Relaxed surfaces of W5N6 (P63/mcm)

Miller indices refer to the conventional cell with roughly a = 4.9 Å, c = 11.3 Å. A slab's termination, or an adsorbate's site, needn't be the most stable one. Unless it was free, the lattice is the bulk crystal's, which may come from another functional.

A (10-13) slab (48 N and 40 W atoms), relaxed in r2SCAN with the first 33 atoms held:
88
Lattice="4.8762 0 0 2.4381 16.9306 0 0 0 25.8791" pbc="T T F"
N 3.25 16.365 11.04
W 4.876 1.375 11.105
N 0.814 3.314 11.171
W 4.876 5.344 11.339
N 4.064 7.375 11.506
W 4.876 9.313 11.572
N 4.064 11.252 11.639
W 4.876 13.283 11.806
W 2.438 0.322 12.039
N 5.69 15.313 11.973
N 3.25 2.262 12.104
N 1.626 6.32 12.441
W 2.438 8.26 12.506
N 1.624 10.2 12.572
W 2.438 12.229 12.739
N 3.25 14.26 12.906
N 0.812 1.207 13.039
W 2.438 16.199 12.973
W 4.876 3.238 13.206
N 4.062 5.267 13.374
W 4.876 7.207 13.44
N 4.064 9.147 13.505
N 5.688 13.205 13.842
W 4.876 15.145 13.907
N 3.252 0.154 13.972
W 2.438 2.184 14.14
N 1.626 4.215 14.307
W 2.438 6.154 14.374
N 1.626 8.092 14.44
W 2.438 10.123 14.607
N 3.252 12.153 14.775
W 2.438 14.092 14.84
N 3.25 16.033 14.905
N 5.668 8.066 7.327
W 4.482 9.542 7.732
N 4.092 11.683 7.73
W 4.903 13.575 7.922
N 4.116 15.44 7.996
N 2.792 6.488 8.081
W 4.69 6.58 8.133
N 3.264 2.795 8.228
W 2.41 4.52 8.336
W 2.414 8.456 8.484
N 1.659 10.594 8.724
W 2.461 12.567 8.768
N 6.537 14.59 8.801
W 2.76 16.27 9.041
N 0.772 1.512 9.184
W 4.877 3.47 9.178
N 0.821 5.477 9.412
N 4.077 9.553 9.676
W 4.901 11.452 9.689
N 4.068 13.378 9.778
W 4.906 15.37 9.947
N 3.26 0.452 10.137
W 2.432 2.417 10.13
N 3.228 4.376 10.213
W 2.533 6.413 10.375
N 1.65 8.433 10.58
W 2.438 10.394 10.631
N 6.533 12.357 10.7
N 4.088 3.107 15.24
W 4.873 5.079 15.327
N 4.084 7.03 15.403
W 4.844 9.106 15.511
N 5.655 11.098 15.691
W 4.88 13.053 15.806
N 5.703 15.01 15.819
W 2.479 0.093 15.981
N 1.621 2.064 16.155
W 2.436 3.985 16.231
N 1.639 5.951 16.338
N 3.243 10.104 16.502
W 2.481 11.992 16.724
N 3.226 13.955 16.767
W 2.785 16.114 16.908
N 4.117 0.86 17.096
W 4.892 2.881 17.167
N 4.038 4.826 17.207
W 4.844 7.077 17.477
W 4.833 10.835 17.544
N 5.282 8.871 17.706
N 5.771 12.486 17.787
N 1.704 0.006 17.951
W 2.499 1.87 18.004
N 1.711 3.727 18.222
W 2.409 5.792 18.241
N 3.654 6.897 18.991

A (10-11) slab (36 N and 30 W atoms), relaxed in r2SCAN with the first 25 atoms held:
66
Lattice="4.8762 0 0 2.4381 11.9991 0 0 0 27.2582" pbc="T T F"
W 2.438 6.398 11.513
N 6.502 10.899 11.702
W 4.876 3.275 11.842
N 5.69 7.649 11.983
W 2.438 0.151 12.171
N 3.25 4.653 12.359
N 4.064 1.401 12.643
W 4.876 5.903 12.83
N 4.062 10.405 13.019
W 2.438 2.779 13.16
N 3.25 7.154 13.299
W 2.438 11.655 13.489
N 5.688 4.157 13.679
W 4.876 8.531 13.818
N 1.624 0.906 13.959
W 2.438 5.408 14.148
N 6.502 9.91 14.335
N 5.688 6.658 14.619
W 4.876 11.16 14.807
N 3.252 3.662 14.995
W 2.438 8.036 15.136
N 4.064 0.411 15.276
W 4.876 4.912 15.465
N 4.064 9.413 15.655
W 2.438 1.789 15.795
N 4.126 3.393 7.484
W 2.704 4.498 8.144
W 4.877 1.695 8.298
N 5.826 5.962 8.47
N 1.624 2.948 8.728
W 2.35 7.29 8.888
N 6.528 11.92 9.021
W 4.919 4.261 9.26
N 5.682 8.665 9.305
W 2.437 1.169 9.525
N 3.27 5.637 9.758
W 2.178 9.991 9.848
N 4.076 2.357 10.037
W 4.861 6.923 10.143
N 4.06 11.384 10.359
N 3.234 8.17 10.582
W 4.885 0.623 10.848
N 5.683 5.166 11.076
W 4.923 9.511 11.136
N 1.651 1.904 11.317
N 3.25 6.15 15.908
W 2.439 10.68 16.136
N 0.783 3.153 16.307
N 4.078 11.903 16.654
W 2.428 4.409 16.776
N 6.515 8.928 16.949
W 4.952 1.32 17.159
N 5.67 5.678 17.217
W 4.892 10.113 17.46
N 3.231 2.69 17.644
W 2.484 7.057 17.731
N 6.544 11.347 17.96
W 4.81 3.944 18.15
N 4.083 8.351 18.361
N 3.235 5.215 18.508
W 2.479 9.606 18.676
N 0.864 2.191 18.826
W 5.211 6.706 18.938
W 2.185 3.522 19.325
N 1.693 7.929 19.48
N 5.754 4.882 19.778

A (0001) slab (24 N and 20 W atoms), relaxed in r2SCAN with the first 16 atoms held:
44
Lattice="4.8762 0 0 0 8.4459 0 0 0 25.9715" pbc="T T F"
W 2.438 1.408 11.514
W 0 2.815 11.514
W 0 5.631 11.514
W 2.438 7.038 11.514
N 1.624 0 12.986
N 4.064 1.406 12.986
N 1.626 2.816 12.986
N 4.062 4.223 12.986
N 1.626 5.629 12.986
N 4.064 7.039 12.986
W 0 0 14.322
W 2.438 1.408 14.322
W 0 2.815 14.322
W 2.438 4.223 14.322
W 0 5.631 14.322
W 2.438 7.038 14.322
N 3.351 0 7.576
N 3.308 2.818 7.551
N 3.308 5.627 7.551
W 2.44 1.41 8.678
W 4.855 2.827 8.711
W 4.855 5.619 8.711
W 2.44 7.036 8.678
W 4.869 0 8.812
W 2.436 4.223 8.75
N 3.237 0 10.111
N 0.803 1.413 10.099
N 3.242 2.806 10.097
N 0.791 4.223 10.099
N 3.242 5.64 10.097
N 0.803 7.033 10.099
N 4.043 1.443 15.643
N 1.6 2.762 15.645
N 4.099 4.223 15.621
N 1.6 5.684 15.645
N 4.043 7.003 15.643
N 1.663 0 15.661
W 2.36 1.394 17.148
W 2.36 7.052 17.148
W 4.575 2.801 17.258
W 4.575 5.645 17.258
N 0.997 1.847 18.249
N 0.997 6.599 18.249
N 3.997 4.223 18.3

A (10-10) slab (36 N and 30 W atoms), relaxed in r2SCAN with the first 22 atoms held:
66
Lattice="4.8762 0 0 0 11.2315 0 0 0 26.0023" pbc="T T F"
N 4.062 1.472 11.593
W 2.438 2.808 11.593
N 4.062 4.144 11.593
N 0.814 7.088 11.593
W 2.438 8.424 11.593
N 0.814 9.759 11.593
W 0 0 13.001
N 1.626 1.472 12.999
W 0 2.808 13.001
N 1.626 4.144 12.999
W 0 5.616 13.001
N 3.25 7.088 12.999
W 0 8.424 13.001
N 3.25 9.759 12.999
W 2.438 0 14.408
N 4.064 1.472 14.409
W 2.438 2.808 14.408
N 4.064 4.144 14.409
W 2.438 5.616 14.408
N 0.812 7.088 14.409
W 2.438 8.424 14.408
N 0.812 9.759 14.409
N 1.592 1.396 7.495
W 0.27 2.808 7.467
N 1.592 4.22 7.495
N 3.284 7.012 7.495
W 4.607 8.424 7.467
N 3.284 9.835 7.495
W 2.438 0 8.737
W 2.508 2.808 8.735
W 2.438 5.616 8.737
W 2.368 8.424 8.735
N 4.107 1.476 8.776
N 4.107 4.14 8.776
N 0.77 7.092 8.776
N 0.77 9.756 8.776
W 0 0 10.193
N 1.65 1.464 10.195
W 0.022 2.808 10.182
N 1.65 4.151 10.195
W 0 5.616 10.193
N 3.226 7.08 10.195
W 4.854 8.424 10.182
N 3.226 9.767 10.195
N 1.633 1.479 15.805
W 4.868 2.808 15.825
N 1.633 4.137 15.805
N 3.243 7.095 15.805
W 0.008 8.424 15.825
N 3.243 9.753 15.805
W 2.438 0 17.233
N 4.03 1.484 17.248
N 4.03 4.132 17.248
W 2.438 5.616 17.233
N 0.846 7.099 17.248
N 0.846 9.748 17.248
W 2.423 2.808 17.286
W 2.454 8.424 17.286
W 0 0 18.358
W 0 5.616 18.358
N 1.554 1.401 18.584
W 0.076 2.808 18.595
N 1.554 4.215 18.584
N 3.322 7.016 18.584
W 4.801 8.424 18.595
N 3.322 9.831 18.584

A (20-21) slab (60 N and 50 W atoms), relaxed in r2SCAN with the first 46 atoms held:
110
Lattice="4.8762 0 0 2.4381 22.8564 0 0 0 26.846" pbc="T T F"
N 4.064 14.851 11.321
W 4.876 7.758 11.421
N 4.062 0.666 11.52
W 2.438 16.297 11.594
N 3.25 9.071 11.669
W 2.438 1.979 11.767
W 4.876 10.518 11.94
N 5.688 17.744 11.865
N 4.062 3.292 12.014
W 2.438 19.057 12.113
N 1.626 11.964 12.213
N 5.688 20.37 12.359
W 4.876 13.277 12.459
N 0.814 6.185 12.558
W 2.438 21.816 12.632
N 1.626 14.59 12.707
W 2.438 7.498 12.805
N 1.626 0.407 12.902
W 4.876 16.037 12.978
N 5.69 8.811 13.051
W 4.876 1.719 13.15
N 3.25 17.483 13.251
N 1.626 3.032 13.396
W 4.876 18.797 13.496
N 4.062 11.705 13.595
W 4.876 4.479 13.669
N 3.25 20.109 13.744
W 2.438 13.017 13.842
N 3.25 5.926 13.94
W 4.876 21.556 14.015
N 4.062 14.33 14.089
W 4.876 7.238 14.188
N 4.064 0.146 14.288
N 3.25 8.551 14.434
W 2.438 1.459 14.534
N 5.69 17.224 14.633
W 4.876 9.998 14.707
N 4.064 2.772 14.782
W 2.438 18.536 14.88
N 1.626 11.445 14.978
W 2.438 4.219 15.053
N 5.69 19.849 15.127
W 4.876 12.757 15.226
N 0.812 5.665 15.326
N 1.626 14.07 15.471
W 2.438 6.978 15.571
N 1.549 1.271 7.498
W 5.115 2.665 7.727
N 1.532 4.104 8.002
N 3.189 21.158 8.333
W 4.541 22.462 8.651
N 4.069 1.157 8.819
W 2.493 2.467 8.957
N 4.057 3.786 9.261
W 2.401 19.65 9.422
W 2.182 5.214 9.521
N 5.667 20.943 9.498
N 1.516 12.357 9.551
N 0.844 6.681 9.788
W 5.101 13.806 9.796
W 2.392 22.324 9.903
W 2.361 8.013 10.082
N 6.438 15.161 10.075
N 1.642 0.922 10.168
N 5.689 9.347 10.297
W 4.876 2.24 10.392
N 3.214 18.057 10.439
W 2.15 10.786 10.557
N 1.64 3.536 10.655
W 4.864 19.364 10.709
W 4.888 5.014 10.889
N 4.057 12.223 10.854
W 2.483 13.547 11.026
N 3.245 20.629 10.997
N 3.274 6.461 11.143
W 4.872 15.503 15.743
N 4.082 22.74 15.682
N 5.698 8.289 15.836
W 4.872 1.189 15.929
N 3.25 16.981 15.994
N 1.633 2.485 16.136
W 2.656 9.733 16.073
N 4.038 11.154 16.344
W 4.892 18.279 16.263
N 3.257 19.586 16.495
W 2.513 12.504 16.559
N 3.249 5.42 16.674
W 4.873 21.056 16.806
N 4.045 13.825 16.855
W 4.881 6.688 16.966
W 2.712 15.281 17.112
N 6.512 22.49 17.123
N 3.225 8.008 17.244
W 2.459 0.927 17.356
N 5.714 16.71 17.372
N 4.046 2.259 17.517
W 2.41 18.016 17.693
W 2.395 3.689 17.771
N 5.717 19.341 17.866
N 0.817 5.075 18.064
W 2.754 20.785 18.173
W 2.444 6.385 18.269
N 4.085 22.219 18.479
N 3.377 16.375 18.633
W 0.096 0.763 18.652
N 1.489 2.155 18.845
W 4.616 3.65 18.908
W 4.699 17.774 18.922
N 3.396 19.197 19.167
N 3.193 4.857 19.365

A (20-21) slab (60 N and 50 W atoms), relaxed in r2SCAN:
110
Lattice="4.8762 0 0 2.4381 22.8564 0 0 0 24.9701" pbc="T T F"
N 0.415 0.677 7.301
N 4.121 3.85 7.482
W 2.333 19.495 7.518
N 5.759 20.743 7.46
N 1.523 12.316 7.709
W 2.707 5.045 7.947
W 5.099 13.754 7.936
N 0.944 6.545 8.023
W 2.342 7.932 8.218
N 6.443 15.119 8.191
W 6.939 22.157 8.223
W 4.887 2.205 8.411
N 5.661 9.329 8.416
N 3.232 17.971 8.603
N 1.595 3.601 8.735
W 2.146 10.738 8.71
W 4.819 19.316 8.765
N 4.069 12.187 9.012
N 3.219 20.63 8.985
W 4.893 4.976 9.098
W 2.496 13.514 9.17
N 3.268 6.441 9.339
W 4.86 7.754 9.523
N 4.088 14.82 9.454
N 3.953 0.703 9.59
W 2.381 16.261 9.676
W 2.419 2.057 9.85
N 3.253 9.054 9.753
N 5.659 17.73 9.909
W 4.912 10.488 10.076
N 4.066 3.295 10.169
W 2.421 19.04 10.203
N 1.646 11.957 10.391
N 5.642 20.375 10.421
W 4.894 13.266 10.605
N 0.797 6.209 10.746
N 1.656 14.592 10.842
W 2.422 21.8 10.825
W 2.441 7.507 10.946
N 1.594 0.415 10.962
W 4.881 16.025 11.082
W 4.864 1.716 11.239
N 5.674 8.804 11.211
N 3.22 17.468 11.348
N 1.633 3.04 11.487
W 4.846 18.782 11.574
W 4.863 4.485 11.831
N 4.099 11.706 11.776
N 3.22 20.095 11.838
W 2.465 13.021 11.993
N 3.245 5.948 12.087
W 4.866 21.544 12.104
N 4.087 14.329 12.237
N 4.061 0.132 12.4
W 4.877 7.247 12.352
W 2.438 1.451 12.618
N 3.254 8.565 12.57
N 5.665 17.225 12.733
N 4.069 2.749 12.884
W 4.886 10.009 12.866
W 2.411 18.533 12.977
W 2.451 4.212 13.14
N 1.657 11.459 13.132
N 5.653 19.848 13.194
W 4.906 12.772 13.396
N 0.805 5.657 13.483
N 1.657 14.086 13.622
W 2.451 6.981 13.731
N 4.078 22.749 13.76
W 4.871 15.529 13.888
W 4.873 1.19 14.024
N 5.72 8.282 14.008
W 2.454 9.754 14.145
N 3.22 16.962 14.129
N 1.641 2.488 14.224
W 4.858 18.288 14.365
N 4.111 11.179 14.549
N 3.23 19.597 14.579
N 3.249 5.402 14.801
W 2.455 12.514 14.767
W 4.841 21.066 14.895
W 4.895 6.64 15.12
N 4.094 13.824 15.061
N 6.499 22.5 15.217
W 2.495 15.293 15.294
W 2.455 0.943 15.447
N 3.362 7.994 15.38
N 5.665 16.734 15.517
N 4.046 2.256 15.631
W 2.38 18.039 15.8
W 2.421 3.722 15.872
N 1.657 10.924 15.986
N 5.684 19.367 15.959
N 0.843 5.097 16.235
W 4.933 12.237 16.205
W 2.731 20.816 16.261
N 1.645 13.583 16.367
W 2.427 6.492 16.56
N 4.091 22.225 16.554
W 2.814 9.396 16.747
W 0.097 0.765 16.752
N 3.309 16.434 16.779
N 1.494 2.153 16.947
W 4.608 3.653 17.024
W 4.653 17.8 17.034
N 3.354 19.238 17.261
N 3.193 4.847 17.488
N 3.994 10.811 17.51
W 2.543 12.059 17.452
N 2.023 8.02 17.669

A (10-13) slab (48 N and 40 W atoms), relaxed in r2SCAN:
88
Lattice="4.8762 0 0 2.4381 16.9306 0 0 0 25.6088" pbc="T T F"
N 1.868 2.786 7.337
N 3.988 16.13 7.291
W 2.481 0.862 7.485
N 3.244 7.276 7.814
N 3.268 10.981 7.753
W 2.229 4.54 7.893
W 2.48 9.129 8.161
W 2.286 12.562 8.344
N 6.528 14.686 8.319
W 7.264 16.647 8.329
N 4.035 1.616 8.542
N 0.895 5.841 8.636
W 4.898 7.795 8.811
N 5.674 9.693 9.066
W 4.709 11.511 9.117
N 4.037 13.639 9.24
N 1.644 0.642 9.339
W 4.869 15.601 9.25
W 2.424 2.607 9.554
N 3.252 4.745 9.599
W 2.453 6.747 9.699
N 3.232 8.709 9.934
N 6.496 12.603 10.204
W 2.425 14.567 10.238
N 6.498 16.492 10.29
W 4.874 1.588 10.422
N 0.815 3.657 10.603
W 4.898 5.625 10.606
N 5.685 7.539 10.742
W 4.881 9.529 11.014
N 4.062 11.562 11.158
W 4.853 13.501 11.177
N 4.078 15.454 11.209
N 3.255 2.596 11.539
W 2.448 4.556 11.575
N 3.263 6.492 11.635
W 2.447 8.48 11.936
N 1.614 10.519 12.113
W 2.432 12.463 12.137
N 6.489 14.403 12.182
W 2.444 16.437 12.33
N 0.826 1.544 12.497
W 4.886 3.49 12.51
N 0.821 5.437 12.55
N 4.055 9.465 13.058
W 4.866 11.412 13.098
N 4.05 13.357 13.112
W 4.87 15.396 13.279
N 3.264 0.499 13.427
W 2.444 2.438 13.472
N 3.262 4.383 13.496
W 2.429 6.422 13.672
N 1.613 8.409 13.974
W 2.428 10.345 14.034
N 6.497 12.306 14.07
W 4.899 1.4 14.432
N 3.236 16.378 14.4
N 0.814 3.34 14.451
W 4.872 5.372 14.595
N 4.068 7.363 14.866
W 4.854 9.277 15.002
N 4.062 11.245 15.006
W 4.878 13.313 15.186
N 5.693 15.341 15.319
W 2.451 0.334 15.371
N 3.257 2.299 15.405
N 1.644 6.192 15.675
W 2.423 8.154 15.91
N 1.624 10.156 16.01
W 2.452 12.294 16.054
N 3.233 14.26 16.27
N 0.839 1.262 16.369
W 2.445 16.231 16.359
W 5.043 3.39 16.491
N 4.079 5.209 16.542
W 4.854 7.106 16.798
N 3.981 9.061 16.972
N 5.717 13.286 17.066
N 3.224 0.216 17.29
W 2.59 2.34 17.265
W 4.927 15.185 17.28
W 2.396 5.772 17.447
W 2.647 10.362 17.715
N 1.632 7.625 17.795
N 1.609 3.92 17.856
W 2.395 14.039 18.124
N 3.008 12.115 18.271
N 3.326 15.702 18.317

A (11-20) slab with N8W beyond the crystal's formula (62 N and 46 W atoms), relaxed in r2SCAN:
108
Lattice="8.4459 0 0 0 11.2315 0 0 0 27.7446" pbc="T T F"
N 2.671 9.524 7.529
N 1.431 1.327 8.308
N 6.917 4.045 8.33
N 4.166 1.19 8.431
N 6.923 1.316 8.381
N 1.442 4.046 8.352
N 4.167 3.951 8.364
N 4.205 6.594 8.437
W 2.648 10.911 8.648
W 2.765 2.575 9.048
W 5.567 2.677 9.02
W 8.419 2.681 8.957
W 2.684 5.283 9.047
W 3.232 8.133 8.952
W 5.813 5.418 9.11
W 5.805 11.215 9.308
N 4.238 9.849 9.616
N 1.772 7.033 9.654
N 6.853 6.867 9.806
N 7.003 9.89 9.913
N 1.522 10.121 9.956
N 8.417 4.087 10.639
N 5.604 1.417 10.741
N 8.43 1.487 10.711
N 2.806 4.091 10.68
N 5.59 4.108 10.662
N 2.722 1.477 10.783
W 7.044 8.393 11.218
W 1.458 8.452 11.261
W 4.237 8.535 11.346
W 1.389 5.621 11.421
W 1.371 2.821 11.521
W 4.19 2.772 11.501
W 7.025 2.8 11.517
W 7.045 5.596 11.46
W 1.366 0.018 11.598
W 7.109 11.21 11.559
N 0.035 7.101 12.097
N 2.848 7.097 12.138
N 5.621 7.088 12.155
N 0.036 9.691 12.178
N 5.691 9.74 12.203
N 2.838 9.785 12.213
N 4.201 1.473 13.143
N 4.213 4.134 13.096
N 1.389 4.186 13.121
N 7.023 4.153 13.147
N 1.385 1.529 13.173
N 7.047 1.515 13.157
W 0.024 8.366 13.75
W 2.832 8.416 13.788
W 5.65 8.396 13.783
W 2.78 0.006 13.866
W 2.853 5.628 13.856
W 5.593 5.603 13.889
W 5.666 11.226 13.879
W 2.795 2.835 13.961
W 5.614 2.816 13.957
W 8.422 2.866 13.995
N 7.057 7.046 14.623
N 1.423 7.079 14.597
N 4.233 7.098 14.648
N 1.399 9.716 14.588
N 7.061 9.703 14.571
N 4.244 9.758 14.602
N 5.608 1.446 15.531
N 2.755 1.492 15.542
N 8.409 1.541 15.566
N 2.825 4.143 15.59
N 5.598 4.134 15.606
N 8.411 4.13 15.648
W 7.08 11.214 16.147
W 1.336 0.021 16.185
W 1.421 8.431 16.228
W 7.075 8.41 16.224
W 4.256 8.459 16.244
W 1.401 5.635 16.285
W 7.057 5.61 16.324
W 4.209 2.696 16.399
W 1.401 2.839 16.527
W 6.988 2.779 16.483
N 0.016 9.744 17.034
N 2.842 9.814 17.003
N 5.724 9.754 16.962
N 0.029 7.145 17.106
N 2.856 7.123 17.082
N 5.64 7.141 17.065
N 6.924 1.11 17.789
N 1.443 1.341 17.832
N 1.592 4.364 17.939
N 4.208 1.383 18.129
N 6.674 4.199 18.091
W 2.641 0.017 18.436
W 2.633 5.813 18.634
W 5.762 5.948 18.698
W 2.879 8.554 18.725
W 5.681 8.656 18.697
W 5.213 3.099 18.793
W 0.027 8.55 18.788
W 5.798 0.321 19.096
N 4.241 4.638 19.308
N 4.279 10.042 19.314
N 1.529 7.186 19.415
N 7.004 7.185 19.393
N 4.279 7.281 19.381
N 1.523 9.915 19.363
N 7.015 9.904 19.437
N 5.774 1.707 20.216

A (11-20) slab with N12W4 beyond the crystal's formula (60 N and 44 W atoms), relaxed in r2SCAN:
104
Lattice="8.4459 0 0 0 11.2315 0 0 0 30.1786" pbc="T T F"
N 7.442 8.412 7.669
W 6.029 8.384 8.943
W 0.251 8.429 9.134
N 4.227 8.377 9.479
N 1.302 7.02 9.924
N 7.023 7.037 9.912
N 1.365 9.818 9.918
N 7 9.778 9.904
N 2.708 4.133 10.734
N 5.724 4.126 10.736
N 8.439 4.127 10.677
N 8.444 1.256 10.781
N 2.782 1.376 10.756
N 5.643 1.369 10.784
W 1.583 0.053 11.303
W 4.224 2.862 11.344
W 6.832 0.075 11.394
W 1.403 2.797 11.409
W 7.044 2.802 11.394
W 1.394 5.589 11.376
W 4.181 8.4 11.36
W 7.042 5.575 11.455
W 1.425 8.419 11.49
W 7.07 8.417 11.471
N 2.865 7.081 12.239
N 5.569 7.089 12.224
N 5.554 9.746 12.211
N 2.878 9.761 12.232
N 8.441 7.064 12.306
N 0.002 9.767 12.262
N 4.219 1.495 13.033
N 4.224 4.139 13.026
N 1.433 1.472 13.073
N 7.017 1.463 13.067
N 1.399 4.115 13.06
N 7.05 4.119 13.051
W 2.84 0.005 13.868
W 5.588 0.002 13.856
W 0.002 2.78 13.862
W 2.814 2.808 13.861
W 5.627 2.807 13.862
W 2.813 5.614 13.862
W 5.616 5.618 13.861
W 0.001 8.439 13.88
W 2.828 8.425 13.877
W 5.62 8.426 13.864
N 1.414 7.086 14.691
N 4.228 7.088 14.694
N 7.03 7.09 14.693
N 1.417 9.773 14.692
N 4.223 9.769 14.694
N 7.027 9.77 14.693
N 0 1.463 15.485
N 2.806 1.459 15.486
N 5.642 1.461 15.486
N 2.809 4.145 15.487
N 5.639 4.142 15.486
N 8.441 4.143 15.484
W 1.395 2.806 16.302
W 4.222 2.793 16.299
W 7.049 2.806 16.315
W 1.41 5.617 16.317
W 7.053 5.613 16.318
W 1.408 8.423 16.318
W 7.042 8.424 16.317
W 4.221 8.451 16.316
W 1.383 11.227 16.31
W 7.081 11.229 16.322
N 2.824 7.117 17.119
N 5.618 7.113 17.128
N 0.004 9.736 17.145
N 2.79 9.76 17.106
N 5.652 9.769 17.112
N 8.445 7.092 17.153
N 1.345 1.471 17.947
N 4.221 1.464 17.916
N 1.358 4.151 17.939
N 4.228 4.167 17.872
N 7.115 1.485 17.967
N 7.1 4.142 17.955
W 2.798 2.813 18.688
W 5.599 2.815 18.708
W 5.627 5.657 18.724
W 0.041 2.832 18.818
W 2.828 5.642 18.803
W -0.001 8.37 18.835
W 2.819 8.434 18.769
W 5.625 8.429 18.785
W 5.837 11.156 18.784
W 2.64 11.179 18.875
N 1.515 7.099 19.445
N 6.944 7.106 19.443
N 1.441 9.855 19.423
N 7.025 9.863 19.395
N 4.225 9.976 19.397
N 4.229 7.104 19.502
N 2.858 1.413 20.261
N 5.668 1.453 20.275
N 2.921 4.211 20.255
N 5.646 4.195 20.267
N 8.441 2.854 20.699
W 3.972 2.802 21.045
W 6.64 2.847 21.236
N 5.227 2.82 22.51

A (11-20) slab with N14W3 beyond the crystal's formula (56 N and 38 W atoms), relaxed in r2SCAN:
94
Lattice="8.4459 0 0 0 11.2315 0 0 0 25.3065" pbc="T T F"
N 2.681 6.903 7.416
N 5.765 6.903 7.416
N 2.681 9.944 7.416
N 5.765 9.944 7.416
N 1.449 1.477 8.338
N 6.997 1.477 8.338
N 1.449 4.138 8.338
N 6.997 4.138 8.338
N 4.223 1.325 8.428
N 4.223 4.291 8.428
W 2.609 5.651 8.683
W 5.837 5.651 8.683
W 2.609 11.196 8.683
W 5.837 11.196 8.683
W 2.766 8.424 8.777
W 5.68 8.424 8.777
W 0 2.808 8.992
W 2.814 2.808 9.078
W 5.631 2.808 9.078
N 4.223 7.174 9.574
N 4.223 9.674 9.574
N 1.569 6.861 9.817
N 6.876 6.861 9.817
N 1.569 9.987 9.817
N 6.876 9.987 9.817
N 0 1.504 10.704
N 2.774 1.523 10.747
N 5.671 1.523 10.747
N 0 4.111 10.704
N 2.774 4.093 10.747
N 5.671 4.093 10.747
W 4.223 8.424 11.246
W 1.397 8.424 11.256
W 7.049 8.424 11.256
W 1.395 2.808 11.545
W 4.223 2.808 11.549
W 7.051 2.808 11.545
W 1.428 0.016 11.551
W 7.018 0.016 11.551
W 1.428 5.599 11.551
W 7.018 5.599 11.551
N 2.819 7.103 12.132
N 5.627 7.103 12.132
N 2.819 9.744 12.132
N 5.627 9.744 12.132
N 0 7.113 12.15
N 0 9.734 12.15
N 1.404 1.487 13.175
N 4.223 1.497 13.156
N 7.042 1.487 13.175
N 1.404 4.128 13.175
N 4.223 4.118 13.156
N 7.042 4.128 13.175
W 2.795 5.632 13.756
W 5.651 5.632 13.756
W 0 8.424 13.758
W 2.828 8.424 13.761
W 5.618 8.424 13.761
W 2.795 11.215 13.756
W 5.651 11.215 13.756
W 0 2.808 14.061
W 2.826 2.808 14.05
W 5.62 2.808 14.05
N 1.448 7.139 14.559
N 4.223 7.12 14.603
N 6.997 7.139 14.559
N 1.448 9.709 14.559
N 4.223 9.727 14.603
N 6.997 9.709 14.559
N 2.654 1.245 15.489
N 5.792 1.245 15.489
N 2.654 4.371 15.489
N 5.792 4.371 15.489
N 0 1.558 15.733
N 0 4.058 15.733
W 1.408 8.424 16.228
W 7.037 8.424 16.228
W 4.223 8.424 16.315
W 1.457 2.808 16.53
W 6.989 2.808 16.53
W 1.614 0.035 16.623
W 6.832 0.035 16.623
W 1.614 5.581 16.623
W 6.832 5.581 16.623
N 0 6.94 16.878
N 0 9.907 16.878
N 2.774 7.093 16.969
N 5.672 7.093 16.969
N 2.774 9.754 16.969
N 5.672 9.754 16.969
N 1.542 1.287 17.89
N 6.904 1.287 17.89
N 1.542 4.328 17.89
N 6.904 4.328 17.89

A (11-20) slab with N6W beyond the crystal's formula (60 N and 46 W atoms), relaxed in r2SCAN:
106
Lattice="8.4459 0 0 0 11.2315 0 0 0 26.1206" pbc="T T F"
N 2.738 1.444 7.502
N 5.695 1.456 7.493
N 8.436 1.458 7.544
N 2.738 4.172 7.502
N 5.695 4.159 7.493
N 8.436 4.158 7.544
N 8.408 6.789 7.986
N 8.408 10.058 7.986
W 4.226 2.808 8.128
W 1.385 2.808 8.185
W 7.044 2.808 8.183
W 1.579 0.115 8.311
W 6.863 0.142 8.335
W 1.579 5.501 8.311
W 6.863 5.474 8.335
W 7.436 8.424 8.338
N 2.621 6.926 9.046
N 5.834 7.007 8.971
N 5.834 9.84 8.971
N 2.621 9.921 9.046
N 4.215 1.496 9.827
N 4.215 4.12 9.827
N 1.393 1.455 9.855
N 7.037 1.467 9.868
N 7.037 4.149 9.868
N 1.393 4.16 9.855
W 2.767 8.424 10.414
W 5.656 8.424 10.469
W 8.439 2.808 10.644
W 8.426 8.424 10.642
W 2.827 2.808 10.679
W 5.599 2.808 10.676
W 2.839 5.619 10.659
W 5.583 5.622 10.658
W 2.839 11.229 10.659
W 5.583 11.225 10.658
N 4.224 7.137 11.323
N 4.224 9.71 11.323
N 1.401 7.096 11.41
N 7.066 7.063 11.41
N 1.401 9.751 11.41
N 7.066 9.784 11.41
N 2.821 1.48 12.316
N 5.605 1.473 12.298
N 8.441 1.472 12.272
N 2.821 4.136 12.316
N 5.605 4.142 12.298
N 8.441 4.143 12.272
W 1.424 8.424 13.028
W 4.232 8.424 12.957
W 7.039 8.424 13.021
W 1.393 0 13.067
W 7.053 0 13.054
W 1.407 2.808 13.1
W 7.022 2.808 13.093
W 1.393 5.616 13.067
W 7.053 5.616 13.054
W 4.214 2.808 13.164
N 0.005 7.088 13.849
N 2.84 7.089 13.823
N 5.624 7.096 13.804
N 0.005 9.759 13.849
N 2.84 9.758 13.823
N 5.624 9.751 13.804
N 1.38 1.447 14.711
N 7.044 1.48 14.711
N 7.044 4.136 14.711
N 1.38 4.168 14.711
N 4.222 1.521 14.798
N 4.222 4.094 14.798
W 2.847 8.424 15.444
W 5.619 8.424 15.441
W 2.863 0.007 15.462
W 5.607 0.003 15.462
W 0.019 2.808 15.478
W 2.863 5.609 15.462
W 5.607 5.613 15.462
W 0.007 8.424 15.477
W 2.789 2.808 15.651
W 5.679 2.808 15.706
N 1.409 7.083 16.253
N 4.231 7.111 16.293
N 7.053 7.071 16.266
N 4.231 9.736 16.293
N 1.409 9.764 16.253
N 7.053 9.776 16.266
N 5.825 1.311 17.075
N 2.612 1.392 17.149
N 2.612 4.224 17.149
N 5.825 4.305 17.075
W 1.009 2.808 17.783
W 6.867 5.731 17.81
W 1.583 5.757 17.786
W 1.583 11.09 17.786
W 6.867 11.116 17.81
W 1.402 8.424 17.938
W 7.061 8.424 17.935
W 4.22 8.424 17.992
N 0.038 1.174 18.134
N 0.038 4.442 18.134
N 0.01 7.073 18.576
N 2.751 7.072 18.627
N 5.708 7.059 18.619
N 0.01 9.774 18.576
N 2.751 9.775 18.627
N 5.708 9.788 18.619
